Relaxed structures: Pm-3m LaPd3(111) on P-62m NaO(0001)

2 cells of LaPd3(111) on 2 of NaO(0001), with [10-1] along [2-1-10]; the film is strained by +3.2% and +3.2% in the plane and −2.7% along its normal. The learned potential PET-MAD placed the film on the substrate, for up to three pairs of terminations. DFT then relaxed up to 6 Å on each side of the interface, with the rest of the substrate held and the rest of the film rigid, and the same atoms of each slab alone.

The interface (10 La, 60 Na, 60 O and 30 Pd atoms), relaxed in r2SCAN+rVV10:
160
Lattice="-3.0528 5.2875 0 -9.1583 -5.2875 0 0 0 48" pbc="T T F"
O -3.044 1.196 7.03
Na -4.693 2.558 7.103
Na -4.349 -0.471 7.838
Na -1.245 0.323 7.888
O -6.578 2.723 8.237
O -3.129 1.489 8.541
O -5.566 3.768 8.707
O -11.644 0.153 9.247
O -6.265 -0.589 9.33
Na -5.131 1.828 9.843
Na -2.325 3.287 9.807
Na -8.266 0.035 10.037
Na -7.954 -3.22 10.083
Na -4.768 -2.018 10.092
Na -2.371 0.016 10.252
O -0.053 0.082 10.65
O -6.048 -0.063 10.755
O -9.149 -1.73 11.339
O -9.114 1.743 11.377
O -3.089 1.781 11.488
O -6.093 3.515 11.569
Na -10.424 -0.017 12.119
Na -10.074 -3.655 12.177
Na -6.98 -1.586 12.194
Na -3.971 3.702 12.234
Na -4.289 0 12.274
Na -6.983 1.558 12.252
O -9.137 -1.74 12.88
O -9.156 1.736 12.912
O -3.047 1.772 13.017
O -3.07 -1.772 13.096
O -6.106 0 13.664
O 0 0 13.664
Na -8.041 -3.353 14.426
Na -4.989 -1.935 14.426
Na -8.339 0 14.426
Na -2.234 0 14.426
Na -4.989 1.934 14.426
Na -1.936 3.353 14.426
O -6.106 0 15.188
O 0 0 15.188
O -6.105 -3.525 15.854
O -9.158 -1.762 15.854
O -3.053 -1.763 15.854
O -3.053 1.762 15.854
Na -7.022 -1.587 16.626
Na -10.379 0 16.626
Na -4.273 0 16.626
Na -7.022 1.587 16.626
Na -0.916 1.587 16.626
Na -3.969 3.701 16.626
O -6.105 -3.525 17.398
O -9.158 -1.762 17.398
O -3.053 -1.763 17.398
O -3.053 1.762 17.398
O -6.106 0 18.064
O 0 0 18.064
Na -8.041 -3.353 18.826
Na -4.989 -1.935 18.826
Na -8.339 0 18.826
Na -2.234 0 18.826
Na -4.989 1.934 18.826
Na -1.936 3.353 18.826
O -6.106 0 19.588
O 0 0 19.588
O -6.105 -3.525 20.254
O -9.158 -1.762 20.254
O -3.053 -1.763 20.254
O -3.053 1.762 20.254
Na -7.022 -1.587 21.026
Na -10.379 0 21.026
Na -4.273 0 21.026
Na -7.022 1.587 21.026
Na -0.916 1.587 21.026
Na -3.969 3.701 21.026
O -6.105 -3.525 21.798
O -9.158 -1.762 21.798
O -3.053 -1.763 21.798
O -3.053 1.762 21.798
O -6.106 0 22.464
O 0 0 22.464
Na -8.041 -3.353 23.226
Na -4.989 -1.935 23.226
Na -8.339 0 23.226
Na -2.234 0 23.226
Na -4.989 1.934 23.226
Na -1.936 3.353 23.226
O -6.106 0 23.988
O 0 0 23.988
O -9.197 -1.79 24.642
O -3.028 -1.744 24.599
O -9.187 1.742 24.652
O -3.033 1.754 24.792
Na -7.051 -1.596 25.397
Na -4.283 0 25.447
Na -7.048 1.628 25.381
Na -10.419 -0.022 25.485
Na -0.899 1.541 25.493
Na -3.925 3.704 25.485
O -3.058 -1.742 26.129
O -6.156 -3.52 26.189
O -9.167 -1.778 26.178
O -3.03 1.739 26.337
O -6.146 0.035 26.767
O -3.016 5.21 27.168
Na -8.326 0.052 27.493
Na -5.119 2.053 27.541
Na -5.261 -1.918 27.684
Na -2.215 -0.163 27.671
Na -8.147 -3.252 27.816
Na -10.92 -2.036 27.769
O -6.137 0.174 28.277
O -3.231 4.723 28.611
O -8.881 -1.335 29.035
O -6.021 3.502 29.122
O -6.423 -3.21 29.369
Na -7.268 1.651 29.647
O -9.61 -2.47 29.68
Na -4.531 -0.26 29.747
Na -10.49 0.026 29.801
La -4.556 3.695 30.714
La -7.507 -2.048 30.899
Pd -10.715 -2.135 31.723
Pd -3.013 0.841 31.817
Pd -9.326 -4.513 31.876
Pd -4.384 -1.927 32.003
Pd -8.723 0.899 31.957
Pd -5.941 0.864 31.953
La -10.563 -0.137 33.935
Pd -9.018 -2.727 34.001
Pd -6.15 -2.693 34.05
Pd -7.526 -0.29 34.037
Pd -1.424 -0.207 34.044
Pd -2.985 2.651 33.976
La -4.444 -0.085 34.08
Pd -5.817 2.625 34.075
Pd -7.519 -3.638 36.337
Pd -9.046 -0.995 36.337
Pd -5.993 -0.995 36.337
Pd -2.94 -0.995 36.337
La -7.519 1.649 36.337
Pd -4.466 1.649 36.337
La -1.414 1.649 36.337
Pd -2.94 4.293 36.337
Pd -8.992 -4.55 38.669
La -7.521 -1.874 38.68
Pd -10.574 -1.81 38.671
Pd -4.468 -1.81 38.671
Pd -9.099 0.741 38.671
Pd -5.94 0.737 38.669
Pd -2.994 0.741 38.671
La -4.468 3.413 38.68
Pd -9.09 -2.781 40.912
Pd -5.957 -2.773 40.915
Pd -7.52 -0.063 40.911
Pd -1.414 -0.063 40.911
Pd -6.037 2.507 40.912
Pd -2.904 2.514 40.915
La -10.571 -0.104 41.085
La -4.466 -0.104 41.085

The slab of P-62m NaO(0001) alone (60 Na and 60 O atoms), relaxed in r2SCAN+rVV10:
120
Lattice="-3.0528 5.2875 0 -9.1583 -5.2875 0 0 0 38.4" pbc="T T F"
O -3.044 1.196 7.401
Na -4.693 2.558 7.473
Na -4.349 -0.471 8.209
Na -1.245 0.323 8.259
O -6.578 2.723 8.608
O -3.129 1.489 8.912
O -5.566 3.768 9.078
O -11.644 0.153 9.618
O -6.265 -0.589 9.701
Na -5.131 1.828 10.213
Na -2.325 3.287 10.178
Na -8.266 0.035 10.407
Na -7.954 -3.22 10.454
Na -4.768 -2.018 10.463
Na -2.371 0.016 10.623
O -0.053 0.082 11.021
O -6.048 -0.063 11.126
O -9.149 -1.73 11.71
O -9.114 1.743 11.748
O -3.089 1.781 11.858
O -6.093 3.515 11.94
Na -10.074 -3.655 12.547
Na -10.424 -0.017 12.489
Na -6.98 -1.586 12.565
Na -4.289 0 12.645
Na -6.983 1.558 12.623
Na -3.971 3.702 12.604
O -9.137 -1.74 13.251
O -9.156 1.736 13.282
O -3.047 1.772 13.388
O -3.07 -1.772 13.467
O -6.106 0 14.035
O 0 0 14.035
Na -8.041 -3.353 14.797
Na -4.989 -1.935 14.797
Na -8.339 0 14.797
Na -2.234 0 14.797
Na -4.989 1.934 14.797
Na -1.936 3.353 14.797
O -6.106 0 15.559
O 0 0 15.559
O -6.105 -3.525 16.225
O -9.158 -1.762 16.225
O -3.053 -1.763 16.225
O -3.053 1.762 16.225
Na -7.022 -1.587 16.997
Na -10.379 0 16.997
Na -4.273 0 16.997
Na -7.022 1.587 16.997
Na -0.916 1.587 16.997
Na -3.969 3.701 16.997
O -6.105 -3.525 17.769
O -9.158 -1.762 17.769
O -3.053 -1.763 17.769
O -3.053 1.762 17.769
O -6.106 0 18.435
O 0 0 18.435
Na -8.041 -3.353 19.197
Na -4.989 -1.935 19.197
Na -8.339 0 19.197
Na -2.234 0 19.197
Na -4.989 1.934 19.197
Na -1.936 3.353 19.197
O -6.106 0 19.959
O 0 0 19.959
O -6.105 -3.525 20.625
O -9.158 -1.762 20.625
O -3.053 -1.763 20.625
O -3.053 1.762 20.625
Na -7.022 -1.587 21.397
Na -10.379 0 21.397
Na -4.273 0 21.397
Na -7.022 1.587 21.397
Na -0.916 1.587 21.397
Na -3.969 3.701 21.397
O -6.105 -3.525 22.169
O -9.158 -1.762 22.169
O -3.053 -1.763 22.169
O -3.053 1.762 22.169
O -6.106 0 22.835
O 0 0 22.835
Na -8.041 -3.353 23.597
Na -4.989 -1.935 23.597
Na -8.339 0 23.597
Na -2.234 0 23.597
Na -4.989 1.934 23.597
Na -1.936 3.353 23.597
O -6.106 0 24.359
O 0 0 24.359
O -9.171 -1.77 24.928
O -6.099 -3.514 25.015
O -3.026 -1.74 25.117
O -3.043 1.732 25.097
Na -10.026 -3.734 25.782
Na -7.014 -1.577 25.799
Na -10.399 0.003 25.767
Na -3.918 3.706 25.833
Na -4.314 -0.022 25.903
Na -7.02 1.637 25.859
O -6.143 -3.508 26.547
O -9.132 -1.764 26.454
O -2.997 1.746 26.63
O -3.023 -1.726 26.658
O -12.157 -0.068 27.282
O -6.146 0.081 27.356
Na -8.449 0.023 27.802
Na -10.845 -2.012 27.925
Na -2.163 0.044 28.001
Na -4.878 2.084 27.954
Na -8.181 -3.456 28.189
Na -5.452 -1.995 28.264
O -3.246 4.632 28.675
O -5.587 0.175 28.778
O -8.643 -1.527 29.334
O -9.268 1.481 29.505
O -9.649 -2.589 29.785
Na -10.48 -0.484 30.185
Na -7.379 0.327 30.181
Na -7.786 -2.746 30.95
O -9.194 1.177 31.013

The strained slab of Pm-3m LaPd3(111) alone (10 La and 30 Pd atoms), relaxed in r2SCAN+rVV10:
40
Lattice="-3.0528 5.2875 0 -9.1583 -5.2875 0 0 0 23.04" pbc="T T F"
La -7.656 -2.055 6.743
La -4.603 3.232 6.743
Pd -9.246 -4.666 6.957
Pd -10.708 -2.13 6.957
Pd -4.602 -2.13 6.957
Pd -9.113 0.624 6.957
Pd -6.193 0.621 6.957
Pd -3.008 0.624 6.957
Pd -9.126 -2.909 9.184
Pd -6.175 -2.912 9.186
Pd -7.653 -0.351 9.187
Pd -1.548 -0.351 9.187
La -10.707 -0.296 9.179
La -4.601 -0.296 9.179
Pd -6.073 2.379 9.184
Pd -3.123 2.376 9.186
Pd -7.651 -3.821 11.521
Pd -9.177 -1.177 11.521
Pd -6.124 -1.177 11.521
Pd -3.072 -1.177 11.521
La -7.651 1.466 11.521
Pd -4.598 1.466 11.521
La -1.545 1.466 11.521
Pd -3.072 4.11 11.521
Pd -9.124 -4.733 13.853
La -7.653 -2.057 13.864
Pd -10.706 -1.993 13.855
Pd -4.6 -1.993 13.855
Pd -9.231 0.558 13.855
Pd -6.071 0.555 13.853
Pd -3.126 0.558 13.855
La -4.6 3.23 13.864
Pd -9.221 -2.963 16.097
Pd -6.089 -2.956 16.099
Pd -7.652 -0.246 16.095
Pd -1.546 -0.246 16.095
Pd -6.168 2.324 16.097
Pd -3.036 2.331 16.099
La -10.703 -0.286 16.269
La -4.598 -0.286 16.269
